Relaxed point defects in BiSbSe3 (Pnma)

Each is one defect in a periodic cell, named by the atoms that it adds and removes. Nearby atoms may have rearranged, and its site needn't be the most stable one. Unless it was free, the lattice is the bulk crystal's, which may come from another functional.

One Se vacancy (Bi12Sb12Se35, charge +2), relaxed in HSE06:
59
Lattice="0 0 11.5805 11.8996 0 0 0 12.1929 0" pbc="T T T"
Sb 7.655 3.069 0.483
Sb 7.694 7.13 0.493
Sb 7.655 11.185 0.477
Se 1.517 7.094 0.746
Se 1.482 2.93 0.782
Se 1.463 11.231 0.752
Se 5.312 3.048 1.514
Se 5.326 7.118 1.5
Se 5.306 11.18 1.505
Bi 11.706 0.994 1.675
Bi 0.099 5.031 1.987
Bi 0.081 9.157 1.98
Se 8.465 1.016 2.182
Se 8.466 5.082 2.188
Se 8.466 9.151 2.187
Se 2.455 9.118 3.544
Se 2.459 5.089 3.564
Bi 6.185 5.104 3.838
Bi 6.183 9.166 3.844
Bi 6.209 1.042 3.89
Se 11.313 3.009 4.327
Se 11.283 7.111 4.307
Se 11.301 11.221 4.318
Se 7.504 3.09 5.205
Sb 1.822 7.105 5.167
Se 7.484 7.143 5.192
Se 7.5 11.198 5.2
Sb 1.688 10.921 5.43
Sb 1.685 3.287 5.471
Sb 10.142 5.117 6.235
Sb 10.139 9.173 6.228
Se 4.377 0.979 6.348
Sb 10.185 1.048 6.32
Se 4.422 5.046 6.399
Se 4.42 9.105 6.398
Se 0.703 5.041 7.168
Se 0.701 9.208 7.164
Se 0.661 1.033 7.324
Bi 5.702 2.996 7.706
Bi 5.732 7.083 7.75
Bi 5.696 11.173 7.711
Se 9.503 3.101 8.018
Se 9.652 7.127 7.969
Se 9.498 11.15 8.008
Se 3.407 3.039 9.38
Se 3.437 7.105 9.387
Se 3.405 11.173 9.385
Bi 11.82 3.072 9.578
Bi 11.818 11.19 9.575
Bi 11.873 7.126 9.862
Se 6.549 1.008 10.083
Se 6.562 5.066 10.075
Se 6.563 9.145 10.08
Se 10.351 1.051 10.808
Se 10.427 5.12 10.936
Se 10.433 9.165 10.93
Sb 4.178 0.994 11.08
Sb 4.203 5.062 11.081
Sb 4.207 9.119 11.095

One Se vacancy (Bi12Sb12Se35), relaxed in HSE06:
59
Lattice="0 0 11.5805 11.8996 0 0 0 12.1929 0" pbc="T T T"
Sb 7.691 11.191 0.448
Sb 7.669 3.046 0.458
Sb 7.669 7.121 0.462
Se 1.53 3.104 0.646
Se 1.525 7.111 0.673
Se 1.611 11.205 0.801
Se 5.307 11.172 1.433
Se 5.301 3.07 1.454
Se 5.305 7.135 1.469
Bi 0.111 5.087 1.91
Bi 0.185 9.193 1.983
Se 8.438 1.015 2.162
Se 8.433 5.093 2.165
Se 8.442 9.16 2.169
Bi 0.486 1.189 2.391
Se 2.424 4.976 3.526
Se 2.451 9.002 3.643
Bi 6.175 1.049 3.781
Bi 6.143 5.125 3.813
Bi 6.151 9.178 3.794
Se 11.112 3.098 4.266
Se 11.251 7.07 4.348
Se 11.316 11.217 4.313
Sb 1.666 2.753 4.884
Se 7.461 3.083 5.124
Se 7.461 7.16 5.143
Se 7.473 11.225 5.136
Sb 1.723 6.871 5.319
Sb 1.68 10.839 5.444
Se 4.374 0.98 6.349
Sb 10.169 5.169 6.345
Sb 10.122 9.217 6.326
Sb 10.151 1.034 6.41
Se 4.417 5.057 6.382
Se 4.43 9.128 6.4
Se 0.684 9.161 7.214
Se 0.651 1.024 7.289
Se 0.639 5.075 7.305
Bi 5.722 3.002 7.653
Bi 5.735 7.082 7.739
Bi 5.748 11.177 7.669
Se 9.41 3.076 8.042
Se 9.492 7.241 8.033
Se 9.509 11.17 8.092
Se 3.427 3.051 9.331
Se 3.424 7.117 9.344
Se 3.442 11.197 9.334
Bi 11.736 3.016 9.65
Bi 11.828 7.105 9.729
Bi 11.852 11.281 9.827
Se 6.558 9.155 10.043
Se 6.567 1.032 10.069
Se 6.56 5.088 10.059
Se 10.374 5.146 10.9
Sb 4.183 1.017 11.031
Se 10.42 1.055 11.026
Sb 4.172 5.058 11.04
Se 10.456 9.211 10.979
Sb 4.192 9.176 11.062

Sb in place of one Bi atom (Bi11Sb13Se36, charge +2), relaxed in HSE06:
60
Lattice="0 0 11.5805 11.8996 0 0 0 12.1929 0" pbc="T T T"
Sb 7.687 7.126 0.445
Se 0.885 2.531 0.522
Sb 7.695 3.061 0.508
Sb 7.701 11.164 0.491
Se 1.433 7.017 0.715
Se 1.495 11.138 0.805
Se 5.348 3.05 1.531
Se 5.336 7.122 1.494
Se 5.338 11.188 1.48
Bi 11.748 5.03 1.941
Bi 0.034 9.088 1.868
Se 8.498 1.006 2.193
Se 8.467 5.087 2.188
Se 8.465 9.16 2.18
Sb 0.187 0.688 2.432
Se 2.378 4.973 3.383
Se 2.433 9.11 3.498
Se 2.469 0.996 3.604
Bi 6.228 1.05 3.82
Bi 6.143 5.1 3.885
Bi 6.182 9.175 3.862
Se 11.209 7.076 4.238
Se 11.224 3.011 4.312
Se 11.3 11.075 4.417
Sb 1.779 7.031 5.045
Sb 1.731 3.074 5.243
Se 7.478 3.094 5.194
Se 7.483 7.143 5.182
Se 7.508 11.204 5.21
Sb 1.796 10.979 5.378
Sb 10.116 5.211 6.199
Sb 10.163 1.016 6.325
Se 4.393 0.976 6.389
Se 4.384 5.067 6.373
Se 4.414 9.118 6.403
Sb 10.137 9.215 6.509
Se 0.636 5.201 7.122
Se 0.676 1.04 7.265
Se 0.709 9.167 7.301
Bi 5.661 3.015 7.732
Bi 5.72 7.088 7.732
Bi 5.741 11.172 7.694
Se 9.426 3.075 7.953
Se 9.486 7.141 8.062
Se 9.536 11.272 8.179
Bi 11.85 3.325 9.145
Se 3.388 3.071 9.399
Se 3.429 7.108 9.402
Se 3.422 11.172 9.4
Bi 11.85 7.183 9.746
Bi 0.121 11.247 9.66
Se 6.538 1.026 10.049
Se 6.557 5.08 10.099
Se 6.563 9.142 10.087
Se 10.412 5.159 10.824
Se 10.462 9.263 10.89
Sb 4.195 0.999 11.08
Se 10.937 1.447 11.08
Sb 4.199 5.111 11.099
Sb 4.213 9.13 11.131

Sb in place of one Bi atom (Bi11Sb13Se36), relaxed in HSE06:
60
Lattice="0 0 11.5805 11.8996 0 0 0 12.1929 0" pbc="T T T"
Sb 7.693 3.06 0.507
Sb 7.696 7.131 0.504
Sb 7.695 11.204 0.504
Se 1.505 2.949 0.678
Se 1.485 7.08 0.666
Se 1.505 11.205 0.68
Se 5.318 3.053 1.491
Se 5.32 7.117 1.489
Se 5.318 11.18 1.488
Sb 0.266 0.989 1.931
Bi 0.133 5.04 1.97
Bi 0.131 9.138 1.974
Se 8.439 1.022 2.214
Se 8.443 5.085 2.214
Se 8.443 9.151 2.212
Se 2.425 1.002 3.552
Se 2.46 5.063 3.568
Se 2.458 9.136 3.57
Bi 6.137 1.043 3.825
Bi 6.131 5.106 3.848
Bi 6.132 9.169 3.849
Se 11.243 3.054 4.325
Se 11.252 7.109 4.296
Se 11.243 11.17 4.322
Se 7.46 3.079 5.155
Se 7.465 7.146 5.156
Se 7.46 11.212 5.156
Sb 1.72 3.037 5.276
Sb 1.736 7.089 5.262
Sb 1.721 11.144 5.277
Sb 10.157 1.043 6.301
Sb 10.163 5.095 6.303
Sb 10.164 9.184 6.298
Se 4.41 0.981 6.418
Se 4.43 5.051 6.423
Se 4.43 9.104 6.424
Se 0.641 1.019 7.259
Se 0.65 5.085 7.258
Se 0.649 9.145 7.255
Bi 5.749 3.017 7.725
Bi 5.773 7.085 7.735
Bi 5.75 11.155 7.724
Se 9.44 3.059 8.01
Se 9.45 7.126 8.006
Se 9.442 11.194 8.008
Se 3.444 3.043 9.37
Se 3.453 7.105 9.366
Se 3.446 11.168 9.37
Bi 11.747 3.058 9.627
Bi 11.754 7.138 9.632
Bi 11.746 11.218 9.63
Se 6.579 1.01 10.085
Se 6.575 5.072 10.086
Se 6.576 9.139 10.085
Se 10.408 5.109 10.939
Se 10.407 9.188 10.938
Se 10.417 1.051 10.962
Sb 4.205 0.993 11.073
Sb 4.203 5.064 11.072
Sb 4.206 9.118 11.074

Sb in place of one Bi atom (Bi11Sb13Se36, charge -2), relaxed in HSE06:
60
Lattice="0 0 11.5805 11.8996 0 0 0 12.1929 0" pbc="T T T"
Se 1.569 2.98 0.491
Sb 7.655 7.156 0.527
Se 1.563 11.056 0.484
Sb 7.661 11.177 0.55
Sb 7.736 3.062 0.602
Se 1.472 7.077 0.598
Sb 11.504 1.57 1.511
Se 5.309 3.052 1.503
Se 5.272 7.113 1.51
Se 5.267 11.184 1.514
Bi 11.583 4.596 1.702
Bi 0.195 9.132 1.745
Se 8.385 1.015 2.273
Se 8.391 5.093 2.276
Se 8.402 9.156 2.254
Se 2.477 5.02 3.523
Se 2.485 1.024 3.554
Se 2.483 9.162 3.552
Bi 5.98 1.059 3.931
Bi 6.001 5.12 3.949
Bi 6.081 9.188 3.906
Se 11.27 7.1 4.345
Se 11.273 11.2 4.427
Se 11.331 3.045 4.515
Se 7.444 11.235 5.144
Sb 1.906 3.018 5.219
Se 7.428 3.089 5.152
Sb 1.776 7.053 5.179
Se 7.449 7.148 5.152
Sb 1.799 11.211 5.236
Sb 10.22 0.956 6.255
Sb 10.204 5.149 6.262
Sb 10.202 9.187 6.32
Se 4.508 0.976 6.526
Se 4.493 5.064 6.517
Se 4.495 9.123 6.498
Se 0.658 9.139 7.349
Se 0.655 0.987 7.362
Se 0.649 5.154 7.354
Bi 5.838 3.026 7.817
Bi 5.856 7.114 7.833
Bi 5.881 11.131 7.832
Se 9.421 3.076 7.968
Se 9.411 7.132 8.037
Se 9.421 11.173 8.033
Se 3.498 3.062 9.376
Bi 11.76 3.098 9.371
Se 3.486 7.114 9.365
Se 3.52 11.187 9.361
Bi 11.766 7.169 9.671
Bi 11.829 11.125 9.667
Se 6.604 1.024 10.13
Se 6.585 5.097 10.143
Se 6.543 9.143 10.16
Se 10.321 1.088 10.797
Se 10.318 5.08 10.839
Se 10.323 9.182 10.957
Sb 4.214 1.037 11.116
Sb 4.199 5.125 11.119
Sb 4.067 9.173 11.13

Bi in place of one Se atom (Bi13Sb12Se35, charge -1), loosely relaxed in r2SCAN+rVV10:
60
Lattice="0 0 11.5805 11.8996 0 0 0 12.1929 0" pbc="T T T"
Sb 7.761 3.075 0.507
Sb 7.721 7.124 0.521
Sb 7.761 11.175 0.507
Se 1.473 3.034 0.615
Se 1.484 7.067 0.628
Se 1.478 11.11 0.624
Se 5.335 3.05 1.503
Se 5.293 7.115 1.494
Se 5.337 11.19 1.505
Bi 0.063 5.063 1.909
Bi 0.068 9.109 1.909
Bi 0.067 0.991 1.982
Se 8.525 1.017 2.234
Se 8.45 5.092 2.278
Se 8.448 9.14 2.274
Bi 2.763 1.009 3.322
Se 2.473 5.123 3.53
Se 2.478 9.082 3.533
Bi 6.144 1.044 3.843
Bi 6.036 5.106 3.86
Bi 6.036 9.177 3.855
Se 11.286 3.056 4.32
Se 11.217 7.111 4.306
Se 11.291 11.162 4.32
Se 7.436 7.149 5.146
Sb 1.844 3.069 5.242
Se 7.483 3.132 5.154
Sb 1.849 11.122 5.238
Se 7.485 11.157 5.159
Sb 1.724 7.092 5.284
Sb 10.191 1.038 6.3
Sb 10.104 5.089 6.336
Sb 10.112 9.172 6.335
Se 4.493 0.98 6.434
Se 4.426 5.041 6.447
Se 4.421 9.119 6.447
Se 0.679 1.017 7.323
Se 0.574 5.149 7.393
Se 0.581 9.087 7.387
Bi 5.865 3.028 7.736
Bi 5.829 7.087 7.722
Bi 5.864 11.139 7.724
Se 9.385 3.038 8.031
Se 9.399 11.209 8.035
Se 9.309 7.126 8.061
Se 3.45 3.037 9.316
Se 3.418 7.11 9.326
Se 3.447 11.18 9.32
Bi 11.777 3.066 9.639
Bi 11.723 7.127 9.598
Bi 11.778 11.2 9.631
Se 6.617 1.016 10.089
Se 6.595 5.08 10.086
Se 6.597 9.137 10.092
Se 10.36 1.05 10.886
Se 10.325 5.085 10.954
Se 10.331 9.209 10.955
Sb 4.195 0.999 11.055
Sb 4.171 5.063 11.063
Sb 4.173 9.13 11.061

Bi in place of one Se atom (Bi13Sb12Se35, charge +1), relaxed in r2SCAN+rVV10:
60
Lattice="0 0 11.5805 11.8996 0 0 0 12.1929 0" pbc="T T T"
Sb 7.71 3.106 0.443
Sb 7.774 11.177 0.416
Sb 7.767 7.148 0.498
Se 1.429 3.001 0.697
Se 1.533 7.094 0.693
Se 1.608 11.433 1.038
Se 5.332 3.073 1.524
Se 5.337 7.158 1.468
Se 5.392 11.201 1.477
Bi 11.602 1.12 1.825
Bi 0.029 5.109 1.879
Bi 0.153 9.159 2.11
Se 8.514 1.013 2.18
Se 8.471 5.115 2.233
Se 8.514 9.17 2.228
Bi 2.822 0.708 3.274
Se 2.442 5.044 3.539
Se 2.536 9.001 3.611
Bi 6.2 1.05 3.823
Bi 6.091 5.13 3.837
Bi 6.139 9.193 3.842
Se 11.104 3.064 4.273
Se 11.233 7.122 4.339
Se 11.278 11.137 4.345
Sb 1.644 2.989 5.107
Se 7.472 3.135 5.176
Se 7.498 7.163 5.154
Se 7.501 11.213 5.212
Sb 1.753 6.978 5.323
Sb 1.815 11.012 5.298
Se 4.333 1.022 6.321
Sb 10.118 1.02 6.335
Sb 10.15 9.088 6.337
Se 4.408 5.1 6.408
Sb 10.089 5.066 6.363
Se 4.43 9.104 6.419
Se 0.632 0.998 7.305
Se 0.646 5.008 7.262
Se 0.618 9.055 7.432
Bi 5.735 3.05 7.692
Bi 5.857 7.096 7.703
Bi 5.708 11.19 7.693
Se 9.406 3.02 8.081
Se 9.409 7.079 8.104
Se 9.44 11.169 8.093
Se 3.375 3.074 9.344
Se 3.446 7.136 9.331
Se 3.362 11.213 9.367
Bi 11.818 11.163 9.472
Bi 11.843 3.062 9.612
Bi 11.827 7.133 9.699
Se 6.594 9.188 10.031
Se 6.596 1.045 10.057
Se 6.586 5.072 10.056
Se 10.36 1.041 10.853
Se 10.372 5.074 10.942
Se 10.52 9.203 11.018
Sb 4.192 1.037 11.059
Sb 4.172 5.122 11.068
Sb 4.205 9.141 11.078

Bi in place of one Se atom (Bi13Sb12Se35, atomic moments summing to 0.7 μB), loosely relaxed in r2SCAN+rVV10:
60
Lattice="0 0 11.5805 11.8996 0 0 0 12.1929 0" pbc="T T T"
Sb 7.758 3.089 0.481
Sb 7.741 7.126 0.52
Sb 7.766 11.162 0.481
Se 1.505 7.079 0.641
Se 1.47 2.991 0.674
Se 1.487 11.192 0.706
Se 5.351 3.053 1.508
Se 5.316 7.121 1.499
Se 5.362 11.19 1.511
Bi 11.775 1.016 1.862
Bi 0.053 5.077 1.898
Bi 0.073 9.123 1.92
Se 8.538 1.016 2.218
Se 8.473 5.09 2.264
Se 8.479 9.142 2.263
Bi 2.783 0.982 3.287
Se 2.475 5.115 3.525
Se 2.493 9.066 3.531
Bi 6.178 1.041 3.841
Bi 6.075 5.105 3.861
Bi 6.078 9.174 3.861
Se 11.228 3.06 4.286
Se 11.22 7.113 4.325
Se 11.269 11.161 4.304
Sb 1.774 3.071 5.171
Se 7.493 3.118 5.184
Se 7.467 7.145 5.159
Sb 1.825 11.103 5.193
Se 7.497 11.176 5.186
Sb 1.742 7.086 5.278
Sb 10.178 1.025 6.317
Sb 10.122 5.094 6.342
Sb 10.149 9.155 6.339
Se 4.423 0.983 6.389
Se 4.421 5.055 6.437
Se 4.423 9.108 6.439
Se 0.671 1.014 7.323
Se 0.618 5.115 7.363
Se 0.623 9.096 7.391
Bi 5.809 3.024 7.718
Bi 5.836 7.085 7.72
Bi 5.807 11.154 7.718
Se 9.416 3.029 8.058
Se 9.358 7.119 8.071
Se 9.431 11.204 8.068
Se 3.419 3.045 9.337
Se 3.434 7.115 9.337
Se 3.421 11.185 9.34
Bi 11.821 3.071 9.59
Bi 11.768 7.124 9.611
Bi 11.823 11.182 9.583
Se 6.619 1.018 10.077
Se 6.599 5.072 10.079
Se 6.602 9.151 10.083
Se 10.367 1.045 10.873
Se 10.367 5.081 10.948
Se 10.385 9.199 10.954
Sb 4.206 1.01 11.059
Sb 4.184 5.077 11.074
Sb 4.186 9.129 11.073

Bi in place of one Se atom (Bi13Sb12Se35, charge +3), relaxed in r2SCAN+rVV10:
60
Lattice="0 0 11.5805 11.8996 0 0 0 12.1929 0" pbc="T T T"
Sb 7.69 3.155 0.488
Sb 7.743 7.181 0.524
Sb 7.646 11.241 0.555
Se 1.522 7.062 0.733
Se 1.365 11.272 0.762
Se 1.431 2.836 0.886
Se 5.298 3.073 1.539
Se 5.31 7.118 1.516
Se 5.235 10.983 1.707
Bi 11.389 0.987 1.777
Bi 0.065 5.043 1.986
Bi 0 9.067 2.058
Bi 3.047 0.574 2.334
Se 8.419 1.043 2.267
Se 8.473 5.099 2.262
Se 8.485 9.183 2.272
Se 2.525 9.083 3.451
Se 2.474 5.139 3.613
Bi 6.09 5.103 3.84
Bi 6.142 9.111 3.992
Bi 6.174 1.043 4.097
Se 11.314 11.201 4.23
Se 11.272 3.021 4.343
Se 11.259 7.107 4.327
Sb 1.927 11.246 4.924
Se 7.519 3.118 5.245
Se 7.523 7.067 5.231
Sb 1.813 7.204 5.265
Se 7.528 11.192 5.268
Sb 1.7 3.314 5.468
Sb 10.189 1.049 6.298
Sb 10.105 5.116 6.306
Sb 10.219 9.111 6.338
Se 4.383 0.999 6.426
Se 4.407 5.063 6.436
Se 4.405 9.084 6.453
Se 0.71 5.06 7.232
Se 0.678 1.033 7.326
Se 0.71 9.165 7.354
Bi 5.792 3.066 7.729
Bi 5.825 7.088 7.746
Bi 5.754 11.149 7.763
Se 9.437 11.146 8.045
Se 9.462 3.059 8.055
Se 9.502 7.079 8.067
Se 3.355 3.089 9.309
Se 3.336 11.178 9.314
Se 3.414 7.091 9.351
Bi 11.806 11.194 9.402
Bi 11.796 3.043 9.603
Bi 11.87 7.183 9.778
Se 6.619 1.008 10.03
Se 6.585 5.075 10.115
Se 6.552 9.163 10.12
Se 10.26 1.043 10.804
Sb 4.166 1.08 10.834
Se 10.439 5.098 10.983
Se 10.469 9.213 10.99
Sb 4.122 9.076 11.062
Sb 4.194 5.115 11.17

Bi in place of one Se atom (Bi13Sb12Se35, charge +2, atomic moments summing to 0.7 μB), relaxed in r2SCAN+rVV10:
60
Lattice="0 0 11.5805 11.8996 0 0 0 12.1929 0" pbc="T T T"
Sb 7.707 3.093 0.45
Sb 7.753 7.116 0.515
Sb 7.749 11.153 0.454
Se 1.518 7.106 0.712
Se 1.418 2.979 0.756
Se 1.539 11.38 0.955
Se 5.328 3.047 1.523
Se 5.333 7.128 1.507
Se 5.35 11.161 1.528
Bi 11.53 1.084 1.811
Bi 0.014 5.107 1.901
Bi 0.068 9.137 2.095
Se 8.497 1.004 2.199
Se 8.475 5.079 2.247
Se 8.514 9.147 2.242
Bi 2.84 0.606 2.987
Se 2.517 9.07 3.54
Se 2.442 5.13 3.557
Bi 6.09 5.105 3.842
Bi 6.225 1.043 3.914
Bi 6.144 9.162 3.874
Se 11.177 3.049 4.287
Se 11.238 7.145 4.332
Se 11.263 11.171 4.308
Se 7.503 3.119 5.212
Se 7.488 7.118 5.183
Sb 1.816 11.107 5.218
Se 7.517 11.193 5.232
Sb 1.635 3.265 5.334
Sb 1.788 7.127 5.268
Se 4.351 0.99 6.339
Sb 10.14 1.054 6.32
Sb 10.072 5.088 6.317
Sb 10.168 9.111 6.329
Se 4.396 5.043 6.417
Se 4.414 9.08 6.416
Se 0.699 5.008 7.181
Se 0.659 1.027 7.296
Se 0.646 9.099 7.4
Bi 5.748 3.016 7.71
Bi 5.813 7.074 7.723
Bi 5.71 11.16 7.714
Se 9.441 3.058 8.069
Se 9.467 7.047 8.074
Se 9.444 11.175 8.071
Se 3.422 7.099 9.345
Se 3.376 3.048 9.352
Se 3.362 11.182 9.365
Bi 11.827 11.205 9.416
Bi 11.848 3.072 9.643
Bi 11.859 7.183 9.753
Se 6.614 1.005 10.055
Se 6.584 5.059 10.075
Se 6.586 9.15 10.06
Se 10.338 1.07 10.826
Se 10.391 5.107 10.947
Sb 4.207 1.025 11.033
Se 10.512 9.231 10.987
Sb 4.181 5.081 11.1
Sb 4.186 9.106 11.078

Bi in place of one Se atom (Bi13Sb12Se35, charge +3), relaxed in HSE06:
60
Lattice="0 0 11.5805 11.8996 0 0 0 12.1929 0" pbc="T T T"
Sb 7.658 3.171 0.471
Sb 7.714 7.19 0.503
Sb 7.594 11.254 0.56
Se 1.511 7.057 0.745
Se 1.372 11.282 0.796
Se 1.434 2.814 0.942
Se 5.307 3.076 1.526
Se 5.32 7.115 1.495
Se 5.226 10.974 1.699
Bi 11.391 0.984 1.757
Bi 0.094 5.041 1.997
Bi 0.037 9.056 2.072
Se 8.393 1.046 2.225
Se 8.448 5.111 2.21
Se 8.444 9.182 2.222
Bi 3.057 0.534 2.354
Se 2.51 9.089 3.467
Se 2.437 5.162 3.645
Bi 6.151 5.1 3.831
Bi 6.193 9.12 3.988
Bi 6.22 1.045 4.087
Se 11.334 11.208 4.236
Se 11.273 7.12 4.343
Se 11.275 3.018 4.355
Sb 1.919 11.235 4.918
Se 7.518 7.066 5.235
Se 7.518 3.122 5.252
Sb 1.793 7.218 5.271
Se 7.534 11.191 5.269
Sb 1.667 3.339 5.473
Sb 10.216 1.061 6.29
Sb 10.119 5.128 6.3
Sb 10.24 9.124 6.341
Se 4.403 0.989 6.415
Se 4.411 5.059 6.438
Se 4.414 9.083 6.447
Se 0.69 5.063 7.208
Se 0.668 1.041 7.311
Se 0.699 9.175 7.347
Bi 5.735 3.049 7.734
Bi 5.771 7.087 7.746
Bi 5.712 11.149 7.766
Se 9.489 3.067 8.02
Se 9.546 7.075 8.033
Se 9.451 11.159 8.011
Se 3.381 3.073 9.346
Se 3.442 7.081 9.386
Se 3.371 11.175 9.35
Bi 11.786 11.19 9.375
Bi 11.757 3.037 9.601
Bi 11.842 7.185 9.793
Se 6.601 1.004 10.055
Se 6.567 5.073 10.128
Se 6.532 9.163 10.136
Se 10.267 1.035 10.803
Sb 4.177 1.067 10.846
Se 10.449 5.094 10.983
Se 10.498 9.219 10.987
Sb 4.143 9.053 11.07
Sb 4.223 5.104 11.188

Bi in place of one Se atom (Bi13Sb12Se35, charge +2, atomic moments summing to 0.7 μB), relaxed in HSE06:
60
Lattice="0 0 11.5805 11.8996 0 0 0 12.1929 0" pbc="T T T"
Sb 7.668 3.106 0.435
Sb 7.71 11.159 0.442
Sb 7.726 7.125 0.495
Se 1.507 7.104 0.726
Se 1.408 2.969 0.772
Se 1.553 11.392 1.005
Se 5.33 3.048 1.509
Se 5.347 7.125 1.486
Se 5.358 11.152 1.508
Bi 11.539 1.086 1.786
Bi 0.045 5.099 1.901
Bi 0.106 9.13 2.116
Se 8.472 1.008 2.15
Se 8.448 5.09 2.195
Se 8.491 9.142 2.189
Bi 2.841 0.585 3.013
Se 2.403 5.148 3.59
Se 2.504 9.08 3.567
Bi 6.151 5.105 3.831
Bi 6.266 1.04 3.898
Bi 6.206 9.164 3.859
Se 11.188 3.042 4.3
Se 11.284 11.159 4.33
Se 11.252 7.154 4.353
Se 7.493 3.115 5.212
Se 7.486 7.117 5.186
Sb 1.806 11.096 5.221
Se 7.514 11.194 5.226
Sb 1.774 7.137 5.268
Sb 1.606 3.291 5.351
Se 4.365 0.979 6.334
Sb 10.171 1.058 6.313
Sb 10.083 5.088 6.311
Sb 10.188 9.117 6.324
Se 4.402 5.045 6.412
Se 4.424 9.083 6.409
Se 0.679 5.006 7.158
Se 0.652 1.036 7.282
Se 0.627 9.105 7.397
Bi 5.691 3.008 7.713
Bi 5.758 7.076 7.728
Bi 5.667 11.158 7.721
Se 9.473 3.06 8.037
Se 9.514 7.033 8.04
Se 9.458 11.188 8.035
Se 3.403 3.038 9.399
Se 3.453 7.098 9.391
Se 3.392 11.179 9.406
Bi 11.802 11.198 9.394
Bi 11.806 3.074 9.646
Bi 11.827 7.192 9.764
Se 6.586 1.006 10.076
Se 6.566 5.053 10.09
Se 6.571 9.147 10.074
Se 10.345 1.064 10.827
Se 10.4 5.108 10.951
Se 10.529 9.238 10.984
Sb 4.211 1.012 11.05
Sb 4.205 5.073 11.113
Sb 4.215 9.099 11.092

Bi in place of one Se atom (Bi13Sb12Se35, charge +1), relaxed in HSE06:
60
Lattice="0 0 11.5805 11.8996 0 0 0 12.1929 0" pbc="T T T"
Sb 7.677 3.12 0.428
Sb 7.738 11.184 0.405
Sb 7.741 7.155 0.483
Se 1.425 3 0.706
Se 1.522 7.094 0.703
Se 1.623 11.445 1.107
Se 5.341 3.072 1.511
Se 5.352 7.157 1.451
Se 5.394 11.199 1.469
Bi 11.628 1.132 1.814
Bi 0.06 5.103 1.872
Se 8.491 1.02 2.129
Bi 0.186 9.153 2.126
Se 8.443 5.125 2.186
Se 8.481 9.168 2.179
Bi 2.842 0.702 3.301
Se 2.405 5.037 3.566
Se 2.514 9.009 3.645
Bi 6.256 1.053 3.812
Bi 6.147 5.127 3.829
Bi 6.192 9.194 3.837
Se 11.104 3.057 4.283
Se 11.241 7.125 4.362
Se 11.298 11.129 4.363
Sb 1.619 2.977 5.094
Se 7.471 3.13 5.177
Se 7.488 7.16 5.161
Se 7.496 11.214 5.208
Sb 1.729 6.965 5.326
Sb 1.804 11.013 5.294
Se 4.341 1.011 6.319
Sb 10.15 1.028 6.332
Sb 10.17 9.099 6.337
Se 4.415 5.102 6.407
Sb 10.113 5.068 6.361
Se 4.43 9.105 6.42
Se 0.637 4.997 7.239
Se 0.629 1.008 7.291
Se 0.604 9.059 7.42
Bi 5.678 3.043 7.695
Bi 5.801 7.099 7.714
Bi 5.665 11.185 7.702
Se 9.432 3.02 8.052
Se 9.436 7.074 8.068
Se 9.447 11.183 8.06
Se 3.405 3.066 9.39
Se 3.475 7.13 9.375
Se 3.398 11.212 9.406
Bi 11.782 11.166 9.449
Bi 11.798 3.069 9.604
Bi 11.781 7.14 9.686
Se 6.583 1.045 10.074
Se 6.571 5.068 10.07
Se 6.578 9.187 10.051
Se 10.367 1.042 10.858
Se 10.376 5.074 10.939
Se 10.53 9.211 11.005
Sb 4.214 1.028 11.073
Sb 4.199 5.112 11.08
Sb 4.229 9.134 11.091

Bi in place of one Se atom (Bi13Sb12Se35, atomic moments summing to 0.7 μB), relaxed in HSE06:
60
Lattice="0 0 11.5805 11.8996 0 0 0 12.1929 0" pbc="T T T"
Sb 7.721 3.094 0.472
Sb 7.715 7.134 0.504
Sb 7.73 11.171 0.471
Se 1.47 2.986 0.688
Se 1.502 7.078 0.651
Se 1.488 11.19 0.72
Se 5.354 3.051 1.5
Se 5.331 7.121 1.483
Se 5.365 11.194 1.502
Bi 11.817 1.01 1.863
Bi 0.092 5.068 1.897
Bi 0.112 9.121 1.923
Se 8.509 1.019 2.173
Se 8.446 5.095 2.217
Se 8.45 9.144 2.217
Bi 2.798 0.971 3.305
Se 2.445 5.107 3.558
Se 2.465 9.069 3.561
Bi 6.23 1.043 3.827
Bi 6.132 5.107 3.851
Bi 6.135 9.177 3.852
Se 11.236 3.057 4.304
Se 11.23 7.112 4.347
Se 11.281 11.16 4.323
Sb 1.753 3.06 5.168
Se 7.486 3.115 5.181
Se 7.466 7.146 5.157
Sb 1.806 11.104 5.185
Se 7.49 11.181 5.184
Sb 1.721 7.08 5.278
Sb 10.201 1.032 6.317
Sb 10.147 5.1 6.341
Sb 10.171 9.164 6.336
Se 4.426 0.983 6.385
Se 4.43 5.057 6.435
Se 4.431 9.107 6.437
Se 0.66 1.018 7.311
Se 0.605 5.115 7.354
Se 0.609 9.103 7.38
Bi 5.755 3.02 7.724
Bi 5.789 7.085 7.726
Bi 5.754 11.155 7.726
Se 9.437 3.031 8.028
Se 9.379 7.12 8.035
Se 9.448 11.208 8.038
Se 3.451 3.04 9.383
Se 3.47 7.11 9.382
Se 3.452 11.181 9.386
Bi 11.776 3.072 9.581
Bi 11.719 7.131 9.6
Bi 11.777 11.186 9.572
Se 6.599 1.017 10.094
Se 6.588 5.069 10.093
Se 6.588 9.151 10.097
Se 10.373 1.045 10.881
Se 10.374 5.08 10.946
Se 10.391 9.203 10.953
Sb 4.224 1.002 11.076
Sb 4.214 5.069 11.087
Sb 4.214 9.122 11.089
